Relaxed crystal structures

Ta2W5 (I4/mmm), relaxed in r2SCAN:
{"group": "I4/mmm", "cell": {"a": 3.195, "c": 22.466}, "sites": [["W", "2a", 0, 0, 0], ["Ta", "4e", 0, 0, 0.1423], ["W", "4e", 0, 0, 0.2842], ["W", "4e", 0, 0, 0.4303]]}

Ta2W3Re2 (I4/mmm), relaxed in r2SCAN:
{"group": "I4/mmm", "cell": {"a": 3.17, "c": 22.411}, "sites": [["W", "2a", 0, 0, 0], ["Ta", "4e", 0, 0, 0.1413], ["W", "4e", 0, 0, 0.2843], ["Re", "4e", 0, 0, 0.4305]]}

Hf2W3Re2 (I4/mmm), relaxed in r2SCAN:
{"group": "I4/mmm", "cell": {"a": 3.198, "c": 22.965}, "sites": [["W", "2a", 0, 0, 0], ["Hf", "4e", 0, 0, 0.1401], ["W", "4e", 0, 0, 0.2817], ["Re", "4e", 0, 0, 0.4339]]}

Ta2W3Re2 (I4/mmm), relaxed in PBEsol:
{"group": "I4/mmm", "cell": {"a": 3.155, "c": 22.299}, "sites": [["W", "2a", 0, 0, 0], ["Ta", "4e", 0, 0, 0.1412], ["W", "4e", 0, 0, 0.2844], ["Re", "4e", 0, 0, 0.4302]]}

Nb5W3 (Im-3m), relaxed in r2SCAN:
{"group": "Im-3m", "cell": {"a": 6.49}, "sites": [["Nb", "2a", 0, 0, 0], ["W", "6b", 0, 0.5, 0.5], ["Nb", "8c", 0.25, 0.25, 0.25]]}
